Relaxed structures: amorphous SiO2/HfO2 with an oxide layer of 50% In and 50% P

Each slab has the added oxide between SiO2 below and HfO2 above. Learned potentials melted, quenched and relaxed it. DFT then relaxed only its middle, for up to 12 steps.

A slab (Hf24In4O112P4Si24), relaxed in r2SCAN:
168
Lattice="10.5 0 0 0 10.5 0 0 0 30" pbc="T T F"
O 9.397 2.346 5.353
O 0.727 4.237 5.386
O 8.346 4.826 5.36
O 1.41 1.772 5.823
Si 9.644 3.925 5.755
O 10.32 10.194 5.844
O 3.377 3.662 6.03
O 6.551 6.678 5.966
Si 10.37 1.303 6.139
Si 1.814 3.294 6.233
O 2.364 9.515 6.348
Si 7.235 5.285 6.476
O 6.019 4.172 6.622
O 4.699 8.564 6.572
Si 0.819 9.331 6.799
O 4.219 6.012 6.891
Si 4.443 4.417 7.014
Si 5.361 7.169 6.958
O 0.429 7.787 7.127
O 9.6 4.135 7.342
Si 3.451 9.07 7.476
O 9.992 1.498 7.721
O 1.483 3.366 7.831
O 7.773 5.666 7.986
O 2.749 7.837 8.314
O 0.869 9.965 8.299
O 4.112 3.984 8.539
Si 0.24 4.218 8.46
Si 1.226 7.245 8.476
O 5.928 7.349 8.486
O 4.053 10.207 8.479
O 0.948 5.666 8.572
Si 10.428 0.563 8.974
Si 7.293 6.737 9.092
O 8.276 8.015 9.276
O 6.564 10.073 9.404
O 9.123 10.472 9.658
O 10.016 3.704 9.841
Si 5.003 10.141 9.781
O 0.715 7.73 9.939
Si 7.942 9.448 9.975
O 0.841 1.264 10.142
Si 3.782 4.221 10.059
O 2.457 3.368 10.376
O 7.083 6.011 10.511
O 3.588 5.759 10.581
O 4.575 8.833 10.648
O 4.707 0.94 10.704
O 5.055 3.622 10.837
Si 1.618 2.257 11.171
Si 9.637 3.515 11.457
Si 1.012 7.769 11.521
O 7.837 9.246 11.567
O 2.138 8.935 11.789
O 9.087 4.976 11.903
Si 7.609 5.632 12.001
Si 3.743 8.847 12.027
O 8.604 2.445 12.117
O 0.574 3.075 12.103
O 1.664 6.396 12.149
Si 4.207 1.116 12.238
O 2.618 1.503 12.217
Si 3.255 6.039 12.177
O 10.133 8.095 12.254
Si 5.164 3.821 12.43
O 6.519 4.642 12.675
Si 8.602 8.381 12.708
O 3.994 7.41 12.771
O 3.882 4.726 12.9
O 7.784 6.97 12.882
O 4.294 10.118 12.895
O 5.039 2.291 13.017
O 8.565 9.13 14.098
In 8.504 2.322 14.184
O 7.694 4.127 14.866
O 2.729 6.066 14.881
O 2.382 10.061 14.987
O 7.085 1.231 15.247
O 2.734 3.505 15.231
O 10.298 2.349 15.299
In 1.787 1.443 15.352
In 3.166 8.232 15.412
P 2.495 4.884 15.797
In 8.109 8.146 15.791
P 7.64 4.797 16.231
O 8.323 6.179 16.158
O 4.808 7.52 16.328
O 1.036 4.965 16.418
O 6.761 9.498 16.428
P 6.94 0.506 16.583
O 9.823 8.849 16.719
O 6.225 4.944 16.799
O 1.607 7.674 16.771
Hf 10.423 3.373 17.146
O 8.472 3.906 17.188
O 3.253 5.175 17.191
O 5.652 0.928 17.346
O 1.51 2.065 17.31
O 8.216 0.782 17.427
P 0.615 8.657 17.441
Hf 5.092 6.354 17.808
O 1.279 9.966 17.778
Hf 1.731 6.042 18.457
O 6.602 7.218 18.707
O 0.214 4.727 18.785
O 0.343 7.771 18.751
O 10.158 2.302 18.92
O 3.458 7.246 18.896
O 3.476 2.295 19.021
Hf 1.657 1.129 19.131
Hf 5.031 0.977 19.305
Hf 8.7 0.916 19.397
O 6.903 1.918 19.399
O 3.138 10.361 19.723
O 5.247 4.561 19.884
O 8.35 9.546 19.864
O 5.506 9.68 20.045
O 0.133 0.049 20.094
O 2.313 5.099 20.101
O 8.489 4.629 20.434
Hf 6.892 8.182 20.372
Hf 3.515 3.62 20.525
Hf 10.205 3.678 20.506
Hf 3.558 8.511 20.475
Hf 6.85 3.565 20.557
Hf 10.259 8.655 20.597
O 1.599 2.423 20.876
O 1.648 7.849 21.015
O 5.091 2.188 21.075
O 8.777 2.168 21.067
O 5.128 7.388 21.115
O 8.717 7.422 21.086
O 3.407 3.458 22.667
O 6.907 3.459 22.668
O 10.401 3.462 22.669
O 3.406 8.709 22.679
O 6.908 8.711 22.681
O 10.399 8.713 22.682
O 3.408 0.931 22.865
O 6.909 0.931 22.868
O 10.408 0.933 22.868
O 3.409 6.184 22.871
O 6.91 6.185 22.873
O 10.409 6.186 22.875
Hf 1.658 2.047 23.15
Hf 5.16 2.046 23.151
Hf 8.658 2.049 23.153
Hf 1.659 7.299 23.165
Hf 5.161 7.298 23.164
Hf 8.658 7.302 23.168
Hf 3.409 4.709 24.253
Hf 6.91 4.708 24.256
Hf 10.409 4.71 24.256
Hf 3.409 9.965 24.26
Hf 6.909 9.964 24.262
Hf 10.408 9.966 24.263
O 1.658 3.416 24.621
O 5.159 3.415 24.622
O 8.657 3.417 24.628
O 1.656 8.67 24.635
O 5.158 8.669 24.636
O 8.656 8.67 24.643
O 1.66 0.612 24.681
O 5.157 0.611 24.682
O 8.659 0.613 24.684
O 1.662 5.857 24.687
O 5.159 5.856 24.686
O 8.66 5.857 24.688

A slab (Hf24In4O112P4Si24), relaxed in r2SCAN:
168
Lattice="10.5 0 0 0 10.5 0 0 0 30" pbc="T T F"
O 9.19 0.723 5.405
O 6.332 1.3 5.385
O 3.861 0.31 5.548
O 1.359 10.039 5.631
O 3.289 8.157 5.812
O 3.444 5.372 5.964
Si 7.74 1.018 6.159
Si 4.929 1.329 6.239
Si 2.856 9.693 6.194
Si 10.483 0.13 6.277
O 4.402 2.863 6.319
Si 3.821 6.833 6.591
O 5.456 6.79 6.608
Si 3.469 4.04 6.914
O 7.414 4.981 6.878
O 7.447 10.14 6.941
O 1.947 3.514 6.964
O 8.003 7.577 6.974
O 0.426 1.409 7.147
O 7.867 2.301 7.146
O 9.841 3.925 7.112
O 9.927 9.384 7.15
Si 6.879 6.454 7.303
Si 0.567 2.962 7.538
Si 8.284 3.799 7.574
Si 8.409 9.022 7.579
O 5.157 0.792 7.772
O 3.045 9.826 7.824
O 3.082 6.84 8.069
O 3.98 4.497 8.419
O 5.314 8.679 8.592
Si 4.472 10.071 8.598
O 6.716 6.516 8.922
O 0.556 2.949 9.156
O 8.104 3.951 9.165
O 8.279 9.181 9.171
Si 3.335 5.685 9.257
Si 6.763 8.155 9.454
O 1.927 5.204 9.86
O 4.007 0.261 9.994
Si 0.748 4.182 10.217
O 9.975 5.2 10.263
Si 8.483 4.627 10.558
O 4.357 5.61 10.558
O 3.943 2.917 10.886
O 6.765 8.152 11.047
Si 3.807 1.291 11.236
O 7.525 5.716 11.198
Si 4.431 4.319 11.569
O 0.814 3.518 11.727
O 8.692 3.506 11.731
O 5.085 0.906 12.143
O 2.438 1.065 12.057
Si 7.078 6.95 12.138
O 5.834 3.956 12.353
Si 9.997 3.776 12.655
O 3.393 4.793 12.767
O 5.775 6.806 13.035
O 10.113 5.276 13.217
O 8.3 7.19 13.213
O 0.192 8.066 13.469
Si 5.508 0.604 13.648
Si 9.783 6.767 13.794
O 6.505 9.888 13.756
O 9.885 2.674 13.878
Si 6.135 3.596 13.915
In 1.986 1.477 13.971
O 5.957 2.039 14.233
P 3.447 4.561 14.305
O 4.111 0.415 14.569
O 2.809 3.22 14.592
O 7.634 3.809 14.561
In 6.014 8.096 14.62
O 4.963 4.45 14.699
O 1.963 10.045 14.861
O 2.818 5.71 15.028
Si 8.741 2.722 15.079
O 3.992 8.446 15.102
O 10.036 6.621 15.431
In 0.141 8.882 15.351
O 8.181 1.279 15.531
P 3.397 9.787 15.452
O 6.988 6.631 15.703
O 0.895 1.694 15.873
O 9.553 3.311 16.421
O 6.344 9.778 16.404
Si 7.797 0.028 16.53
In 1.338 6.198 16.463
O 8.974 9.404 16.453
O 1.588 8.287 16.668
P 0.512 2.792 16.825
O 1.446 4.012 16.869
O 3.578 10.154 16.919
O 5.993 4.737 17.096
P 6.589 6.155 17.085
O 5.509 7.103 17.647
O 7.844 6.127 18.028
O 7.873 0.429 18.108
Hf 5.29 9.157 18.132
O 0.456 2.352 18.295
O 2.001 6.254 18.426
O 0.159 10.306 18.536
O 3.548 2.607 18.587
O 7.133 2.745 18.575
O 10.375 7.762 18.615
Hf 1.637 8.879 18.616
Hf 5.327 3.73 18.771
O 10.431 4.756 18.919
O 3.598 8.417 18.882
Hf 8.967 9.201 18.914
O 7.042 8.601 18.979
Hf 1.988 4.152 19.101
Hf 8.501 4.232 19.19
O 3.92 4.985 19.371
O 5.316 0.232 19.474
O 6.526 4.945 19.816
O 2.08 0.107 19.958
Hf 7.207 1.298 19.98
Hf 0.239 1.176 20.059
Hf 3.646 1.323 20.123
Hf 3.412 6.754 20.128
Hf 0.118 6.423 20.167
Hf 7.12 6.844 20.16
O 8.912 0.157 20.38
O 8.89 2.67 20.474
O 5.392 2.539 20.573
O 1.806 2.615 20.57
O 8.787 5.539 20.61
O 1.691 7.936 20.55
O 8.882 7.976 20.616
O 1.798 5.339 20.718
O 5.282 7.552 20.65
O 0.089 1.476 22.242
O 3.586 1.477 22.244
O 7.088 1.476 22.244
O 0.09 6.727 22.247
O 3.587 6.726 22.248
O 7.085 6.728 22.247
O 0.087 3.998 22.435
O 3.587 3.998 22.44
O 7.088 3.998 22.438
O 0.087 9.247 22.438
O 7.086 9.248 22.441
O 3.59 9.25 22.437
Hf 1.836 2.88 22.728
Hf 5.337 2.881 22.728
Hf 8.837 2.88 22.728
Hf 1.838 8.13 22.731
Hf 5.336 8.129 22.734
Hf 8.837 8.13 22.732
Hf 0.088 0.215 23.824
Hf 3.589 0.215 23.826
Hf 7.088 0.213 23.827
Hf 0.088 5.463 23.826
Hf 3.587 5.464 23.829
Hf 7.087 5.464 23.827
O 1.836 1.504 24.201
O 5.338 1.498 24.195
O 8.837 1.5 24.197
O 5.334 6.749 24.203
O 1.837 6.754 24.203
O 8.837 6.751 24.201
O 1.835 4.313 24.255
O 5.338 4.309 24.257
O 8.838 4.311 24.255
O 1.839 9.564 24.254
O 5.336 9.558 24.262
O 8.838 9.56 24.258

A slab (Hf24In4O112P4Si24), relaxed in r2SCAN:
168
Lattice="10.5 0 0 0 10.5 0 0 0 30" pbc="T T F"
O 3.067 4.83 5.459
O 4.667 7.1 5.527
O 5.625 4.54 5.579
O 2.52 8.545 5.654
O 5.421 1.825 5.839
O 1.335 2.779 5.868
O 0.708 10.421 5.911
Si 4.436 5.567 5.973
O 0.04 7.7 5.989
O 4.965 9.688 5.971
O 9.241 5.176 6.099
O 7.597 3.036 6.338
Si 4.02 8.399 6.263
O 3.071 0.876 6.36
Si 5.995 3.208 6.444
Si 1.106 8.886 6.371
Si 1.522 1.25 6.474
Si 2.011 4.146 6.501
Si 4.64 0.647 6.605
Si 10.241 6.297 6.767
O 1.077 5.396 6.955
Si 8.636 4.002 7.069
O 4.352 5.691 7.594
O 9.753 3.099 7.81
O 2.792 3.655 7.854
O 3.855 8.33 7.893
O 1.115 1.322 8.019
O 5.402 3.393 7.968
O 1.316 8.785 7.998
O 5.012 0.699 8.189
O 7.817 4.798 8.225
O 9.558 6.74 8.186
Si 4.153 4.334 8.453
Si 10.461 2.067 8.827
Si 2.661 8.774 8.915
Si 8.626 5.834 9.155
O 9.38 0.958 9.337
Si 5.422 0.806 9.729
O 6.836 1.524 9.739
O 2.704 10.151 9.764
O 9.78 5.134 10.04
O 2.671 7.554 10
O 0.347 2.957 10.097
O 4.242 4.348 10.052
O 7.653 6.58 10.198
Si 8.26 1.358 10.434
O 4.218 1.636 10.448
O 5.583 9.969 10.686
Si 3.014 0.688 10.98
Si 9.762 3.877 11.036
O 8.54 2.801 11.082
O 1.805 1.573 11.49
Si 3.084 7.248 11.527
O 8.234 0.239 11.602
Si 4.541 4.741 11.589
O 5.996 5.327 11.757
Si 7.417 6.13 11.762
O 3.299 5.704 11.911
O 4.48 7.956 11.925
Si 4.913 9.489 12.099
O 8.552 4.989 12.175
O 10.293 9.23 12.289
O 3.546 10.359 12.267
O 0.275 3.753 12.39
O 1.894 7.724 12.462
Si 0.913 2.25 12.632
Si 9.329 10.43 12.738
O 4.435 3.613 12.832
O 7.358 7.35 12.766
O 10.219 1.25 12.978
Si 0.532 8.081 13.131
O 9.994 6.92 13.445
O 5.744 9.736 13.476
O 1.92 2.386 13.888
O 6.402 2.554 13.957
In 9.445 4.996 14.037
P 5.137 3.322 14.195
O 8.619 10.127 14.165
In 8.205 7.914 14.552
O 0.895 8.684 14.611
O 9.46 3.124 14.85
O 4.079 2.428 15.004
In 7.899 1.504 15.098
O 5.352 4.539 15.088
P 5.658 9.609 15.066
P 2.517 2.289 15.304
O 6.423 8.362 15.473
O 4.199 9.484 15.479
O 8.431 6.046 15.574
O 6.242 0.367 15.663
O 2.311 0.939 15.92
O 0.669 6.439 15.974
P 0.678 7.959 15.979
O 1.947 3.404 16.136
O 9.739 8.315 16.473
In 10.32 3.099 16.71
O 1.783 8.527 16.823
O 8.313 2.051 17.001
Hf 5.851 4.852 17.122
Hf 3.167 9.931 17.192
Hf 9.378 6.321 17.426
O 7.666 5.02 17.838
O 4.842 6.204 17.964
O 10.38 4.657 18.061
O 0.063 1.744 18.193
O 5.162 3.452 18.243
O 4.254 8.768 18.349
O 3.986 0.915 18.357
Hf 8.572 1.477 18.908
O 0.847 6.888 18.897
O 1.553 10.046 18.912
O 8.37 7.091 18.976
O 7.932 10.135 18.96
O 2.195 3.181 19.601
Hf 4.324 2.396 19.659
O 7.847 3.085 19.741
Hf 1.177 1.351 19.773
Hf 1.148 5.044 19.781
Hf 4.561 6.991 19.761
Hf 7.958 4.997 19.946
Hf 4.544 9.947 20.009
Hf 1.199 8.441 20.085
Hf 8.018 8.668 20.185
O 5.773 1.099 20.348
O 5.95 8.493 20.322
O 2.881 5.891 20.416
O 9.875 1.084 20.519
O 6.219 5.873 20.476
O 3.032 0.899 20.601
O 9.834 5.46 20.57
O 3.176 8.44 20.554
O 9.884 8.553 20.734
O 1.066 4.668 22.139
O 4.563 4.666 22.14
O 8.063 4.667 22.139
O 1.065 9.918 22.137
O 4.563 9.916 22.138
O 8.065 9.917 22.136
O 1.066 1.945 22.332
O 4.565 1.944 22.333
O 8.064 1.944 22.331
O 1.065 7.195 22.333
O 4.565 7.193 22.335
O 8.066 7.194 22.331
Hf 2.814 0.831 22.622
Hf 6.314 0.831 22.621
Hf 9.815 0.832 22.62
Hf 2.814 6.08 22.624
Hf 6.314 6.08 22.624
Hf 9.815 6.081 22.623
Hf 1.065 3.416 23.722
Hf 4.565 3.416 23.723
Hf 8.065 3.416 23.722
Hf 1.065 8.668 23.722
Hf 4.566 8.666 23.723
Hf 8.065 8.667 23.72
O 2.816 2.269 24.146
O 6.315 2.271 24.146
O 9.814 2.269 24.145
O 2.812 4.711 24.099
O 6.314 4.712 24.098
O 9.814 4.71 24.095
O 2.815 7.52 24.148
O 6.316 7.522 24.146
O 9.815 7.52 24.147
O 2.812 9.962 24.096
O 6.315 9.962 24.095
O 9.813 9.961 24.093

A slab (Hf24In4O112P4Si24), relaxed in r2SCAN:
168
Lattice="10.5 0 0 0 10.5 0 0 0 30" pbc="T T F"
O 4.816 9.271 5.373
O 5.303 1.534 5.499
O 2.946 6.941 5.596
O 7.318 10.379 5.584
O 1.127 8.597 5.687
O 5.71 4.229 5.8
Si 5.718 0.02 5.947
O 1.994 0.681 6.016
O 5.503 6.865 6.081
Si 4.252 7.87 6.089
O 0.053 6.23 6.163
O 3.381 3.003 6.347
O 7.854 5.862 6.299
Si 1.434 7.113 6.282
O 9.991 10.393 6.29
Si 5.011 2.874 6.381
O 0.699 2.908 6.457
Si 1.025 9.971 6.516
Si 8.499 0.38 6.596
O 8.59 2.023 6.574
Si 6.28 5.552 6.587
Si 2.096 2.129 6.772
Si 9.253 5.872 7.131
Si 9.8 2.844 7.304
O 5.594 0.103 7.57
O 3.852 8.416 7.556
O 9.397 4.352 7.67
O 5.571 2.79 7.926
O 1.685 7.072 7.901
O 1.512 9.627 8.046
O 8.112 10.235 8.039
O 6.005 5.307 8.188
O 2.183 1.842 8.377
O 9.069 6.907 8.395
Si 2.499 8.381 8.437
O 10.091 1.973 8.64
Si 6.66 10.375 8.752
Si 5.738 3.947 9.065
O 6.176 8.964 9.4
Si 1.011 2.052 9.5
O 6.685 1.007 9.89
O 4.354 3.724 9.88
Si 9.079 7.459 9.934
O 2.859 8.471 9.989
O 9.507 8.995 10.094
O 6.917 3.751 10.184
O 1.021 3.474 10.334
O 3.849 6.051 10.485
O 10.308 6.601 10.61
O 1.302 0.944 10.683
O 7.608 7.332 10.766
Si 6.379 8.435 10.91
Si 3.457 7.479 11.108
Si 4.09 4.622 11.191
Si 7.174 0.787 11.428
O 4.933 8.006 11.595
O 8.704 1.043 11.743
In 10.01 9.982 11.745
Si 6.711 3.608 11.801
O 6.775 9.752 11.78
Si 1.289 3.804 11.917
Si 0.597 6.633 12.012
O 2.849 4.207 12.093
O 2.148 7.179 12.064
O 6.276 1.994 12.232
O 5.391 4.49 12.16
Si 1.83 1.068 12.301
O 0.501 5.09 12.535
O 3.417 1.202 12.579
O 7.988 4.013 12.635
O 1.096 2.458 12.784
O 10.224 7.678 12.906
O 1.116 10.288 12.925
O 8.376 9.104 13.858
Hf 4.791 1.371 14.03
Si 9.422 7.875 14.338
O 6.256 10.448 14.259
In 8.016 4.697 14.52
O 8.647 6.571 14.804
P 7.574 9.995 14.891
O 3.581 0.074 15.008
O 4.193 3.084 15.002
O 6.006 4.893 15.041
O 8.486 0.651 15.221
O 6.402 2.405 15.444
O 10.455 8.435 15.425
P 5.472 3.631 15.729
O 2.95 8.154 15.767
O 7.311 9.084 16.086
P 3.351 9.581 16.142
O 8.694 3.936 16.317
In 8.363 1.83 16.897
Hf 1.114 7.819 16.896
O 4.642 9.61 17.005
O 2.116 10.032 16.991
O 5.358 3.946 17.215
In 6.1 7.896 17.192
O 0.239 6.129 17.559
O 9.335 0.132 17.828
Hf 9.056 4.899 18.058
O 7.48 6.608 18.198
O 4.623 6.832 18.158
O 6.853 1.483 18.328
O 1.127 2.075 18.329
O 10.156 8.346 18.369
O 3.91 1.57 18.564
O 9.134 2.893 18.575
O 2.108 7.762 18.653
Hf 2.144 0.514 18.836
Hf 5.39 0.214 18.92
Hf 5.549 5.126 18.95
P 9.719 9.732 18.957
O 6.182 8.882 19.11
O 7.539 4.497 19.334
O 3.623 4.553 19.348
O 0.121 4.659 19.613
Hf 0.598 6.644 19.693
O 3.656 9.685 19.697
O 0.478 10.212 19.7
Hf 3.781 7.706 19.882
Hf 7.412 2.559 20.032
Hf 0.236 2.672 19.98
O 8.61 9.406 19.956
Hf 7.507 7.677 20.123
Hf 3.897 2.851 20.177
O 5.685 3.662 20.405
O 5.676 6.64 20.542
O 9.22 6.705 20.515
O 5.716 1.184 20.612
O 2.135 1.713 20.617
O 9.132 1.651 20.683
O 2.293 6.549 20.705
O 0.431 2.633 22.267
O 3.93 2.638 22.261
O 7.426 2.634 22.262
O 0.427 7.884 22.271
O 3.932 7.888 22.269
O 7.428 7.884 22.271
O 0.427 0.108 22.458
O 3.926 0.112 22.466
O 7.429 0.107 22.461
O 0.431 5.357 22.462
O 3.925 5.361 22.463
O 7.426 5.36 22.463
Hf 2.176 1.224 22.748
Hf 5.679 1.222 22.749
Hf 9.177 1.223 22.748
Hf 2.178 6.472 22.756
Hf 5.677 6.474 22.756
Hf 9.18 6.474 22.754
Hf 0.428 3.887 23.849
Hf 3.927 3.885 23.848
Hf 7.426 3.887 23.846
Hf 0.428 9.14 23.85
Hf 3.927 9.138 23.853
Hf 7.429 9.136 23.853
O 2.185 2.592 24.221
O 5.679 2.592 24.221
O 9.171 2.595 24.218
O 2.184 7.844 24.225
O 5.678 7.841 24.231
O 9.18 7.844 24.227
O 2.176 5.032 24.281
O 5.673 5.032 24.277
O 9.179 5.034 24.274
O 2.173 10.285 24.275
O 5.679 10.281 24.274
O 9.179 10.285 24.274

A slab (Hf24In4O112P4Si24), relaxed in r2SCAN:
168
Lattice="10.5 0 0 0 10.5 0 0 0 30" pbc="T T F"
O 3.835 1.949 5.418
O 5.42 7.312 5.417
O 4.566 9.791 5.5
O 7.179 9.641 5.578
O 4.214 4.76 5.665
O 2.009 0.063 5.851
O 0.617 8.298 5.908
O 9.753 10.49 5.91
O 0.619 5.64 6.044
O 2.869 7.014 5.956
Si 5.799 8.831 5.983
Si 3.579 0.453 6.061
Si 4.319 6.324 6.16
O 7.817 1.751 6.267
Si 3.627 3.347 6.264
Si 8.202 0.136 6.39
O 2.006 3.444 6.441
Si 0.658 9.84 6.406
Si 1.352 7.005 6.504
O 9.778 3.491 6.552
Si 0.667 4.243 6.874
Si 8.435 2.931 7.252
O 3.978 0.544 7.639
O 5.976 8.555 7.576
O 4.425 3.103 7.66
O 7.401 4.099 7.775
O 4.625 6.351 7.763
O 0.725 9.852 8.015
O 8.092 10.269 7.985
O 1.272 7.04 8.138
Si 4.677 1.736 8.498
O 0.771 4.534 8.473
O 8.822 2.155 8.619
Si 5.634 7.336 8.589
O 6.238 1.427 8.822
Si 7.788 0.97 9.033
O 6.863 6.361 9.039
Si 7.092 4.776 9.233
Si 1.411 5.83 9.279
Si 0.137 9.807 9.465
O 3.884 1.768 9.904
O 2.811 5.604 9.924
O 9.672 8.678 9.899
O 5.794 4.16 10.026
O 5.083 8.035 9.951
O 8.34 4.515 10.241
O 0.642 0.477 10.385
O 0.297 6.181 10.44
O 8.163 0.495 10.518
O 5.414 10.431 11.092
Si 4.466 1.226 11.294
Si 5.403 8.811 11.334
In 9.731 1.375 11.55
Si 5.518 4.013 11.624
In 8.764 8.629 11.748
Si 8.412 4.371 11.865
O 5.257 2.446 12.001
Si 0.218 6.287 12.032
O 6.792 8.351 11.996
O 3.22 0.693 12.218
O 4.271 4.89 12.168
O 9.064 3.001 12.375
O 6.867 4.493 12.401
O 4.095 8.647 12.374
O 9.333 5.533 12.495
O 10.456 7.768 12.592
O 1.562 5.616 12.684
O 9.682 10.214 12.884
Si 2.934 4.894 13.038
Si 3.392 9.882 13.136
O 2.633 3.336 13.44
O 0.732 1.369 13.764
O 1.947 9.572 13.852
Si 0.417 10.242 13.937
O 4.572 10.38 14.219
Si 1.643 2.542 14.441
O 3.439 5.777 14.404
O 0.738 3.668 15.127
O 10.278 9.706 15.38
P 5.318 0.337 15.478
O 6.714 10.216 15.511
O 2.456 1.738 15.604
O 5.492 1.864 15.562
P 3.353 5.664 15.923
O 6.869 5.016 16.09
O 7.51 7.514 16.125
O 9.252 5.794 16.237
O 3.929 4.308 16.343
O 1.889 5.794 16.394
P 7.787 6.105 16.649
O 4.124 6.843 16.578
Hf 0.223 4.604 16.732
O 4.464 10.348 16.662
Hf 8.078 9.393 16.761
Hf 5.811 3.428 16.905
In 0.893 8.8 16.87
O 9.661 2.935 17.065
Hf 3.023 1.185 17.337
O 8.833 0.646 17.691
O 9.587 8.611 17.921
O 7.394 2.669 17.986
O 1.804 10.319 18.044
P 8.831 2.135 18.068
O 4.533 2.269 18.126
O 7.669 6.085 18.189
O 1.937 7.872 18.413
O 7.069 9.2 18.422
O 1.948 2.566 18.529
O 5.392 4.638 18.468
Hf 3.913 7.426 18.522
O 0.176 5.221 18.767
O 3.077 5.635 18.972
Hf 3.646 3.725 19.273
O 9.534 2.335 19.429
O 4.179 9.336 19.373
In 9.011 6.073 19.777
Hf 9.129 9.286 19.831
O 5.419 7.167 19.862
Hf 1.991 9.438 19.988
O 0.179 0.004 20.115
Hf 1.451 6.041 20.132
Hf 0.923 2.042 20.205
Hf 6.103 5.273 20.235
Hf 6.11 9.134 20.169
O 10.448 7.559 20.309
O 7.704 0.024 20.552
O 2.539 0.782 20.619
O 1.978 3.993 20.63
O 7.899 4.503 20.571
O 7.82 7.764 20.617
O 2.679 7.596 20.693
O 4.728 4.052 20.856
O 1.239 2.317 22.292
O 6.485 2.333 22.291
O 1.243 5.82 22.293
O 6.488 5.823 22.291
O 1.236 9.326 22.287
O 6.486 9.32 22.284
O 3.764 2.327 22.49
O 9.013 2.326 22.486
O 3.766 5.824 22.487
O 9.018 5.821 22.48
O 3.763 9.325 22.479
O 9.01 9.322 22.49
Hf 2.648 0.574 22.773
Hf 7.901 0.575 22.772
Hf 2.651 4.075 22.778
Hf 7.897 4.075 22.776
Hf 2.651 7.575 22.77
Hf 7.9 7.57 22.772
Hf 5.234 2.326 23.877
Hf 10.484 2.322 23.874
Hf 5.236 5.825 23.876
Hf 10.484 5.821 23.874
Hf 5.234 9.324 23.867
Hf 10.487 9.321 23.872
O 1.278 0.57 24.246
O 6.527 0.576 24.239
O 1.277 4.07 24.248
O 1.278 7.577 24.24
O 6.528 7.575 24.243
O 4.087 0.573 24.298
O 9.338 0.575 24.3
O 4.087 4.078 24.308
O 6.528 4.077 24.251
O 9.336 4.075 24.302
O 4.087 7.578 24.297
O 9.337 7.567 24.3
